Relaxed crystal structures

NiBi (Cmcm), relaxed in r2SCAN:
{"group": "Cmcm", "cell": {"a": 3.721, "b": 10, "c": 4.016}, "sites": [["Ni", "4c", 0, 0.0758, 0.25], ["Bi", "4c", 0, 0.3611, 0.25]]}

NiSi (Cmcm), relaxed in r2SCAN:
{"group": "Cmcm", "cell": {"a": 3.475, "b": 11.238, "c": 2.494}, "sites": [["Si", "4c", 0, 0.1007, 0.25], ["Ni", "4c", 0, 0.3164, 0.25]]}

MgNi (Cmcm), relaxed in r2SCAN:
{"group": "Cmcm", "cell": {"a": 2.843, "b": 15.114, "c": 2.88}, "sites": [["Mg", "4c", 0, 0.0959, 0.25], ["Ni", "4c", 0, 0.2942, 0.25]]}

MgNi (P4/nmm), relaxed in r2SCAN:
{"group": "P4/nmm", "origin": 2, "cell": {"a": 2.899, "c": 7.144}, "sites": [["Mg", "2c", 0.25, 0.25, 0.1793], ["Ni", "2c", 0.25, 0.25, 0.5912]]}

NiSi (Cmcm), relaxed in r2SCAN:
{"group": "Cmcm", "cell": {"a": 2.724, "b": 8.997, "c": 3.711}, "sites": [["Ni", "4c", 0, 0.0882, 0.25], ["Si", "4c", 0, 0.3484, 0.25]]}

NiAl (Cmcm), relaxed in r2SCAN:
{"group": "Cmcm", "cell": {"a": 2.639, "b": 9.3, "c": 3.973}, "sites": [["Ni", "4c", 0, 0.0782, 0.25], ["Al", "4c", 0, 0.3441, 0.25]]}

MgNi (Cmcm), relaxed in r2SCAN:
{"group": "Cmcm", "cell": {"a": 2.833, "b": 9.829, "c": 4.126}, "sites": [["Ni", "4c", 0, 0.0666, 0.25], ["Mg", "4c", 0, 0.3422, 0.25]]}

NiGa (Cmcm), relaxed in r2SCAN:
{"group": "Cmcm", "cell": {"a": 2.657, "b": 9.357, "c": 4.002}, "sites": [["Ni", "4c", 0, 0.0842, 0.25], ["Ga", "4c", 0, 0.3519, 0.25]]}

NiBe (Cmcm), relaxed in r2SCAN:
{"group": "Cmcm", "cell": {"a": 2.453, "b": 8.195, "c": 3.52}, "sites": [["Be", "4c", 0, 0.0768, 0.25], ["Ni", "4c", 0, 0.343, 0.25]]}

NiZn (Cmcm), relaxed in r2SCAN:
{"group": "Cmcm", "cell": {"a": 2.548, "b": 9.324, "c": 4.004}, "sites": [["Ni", "4c", 0, 0.0726, 0.25], ["Zn", "4c", 0, 0.3374, 0.25]]}
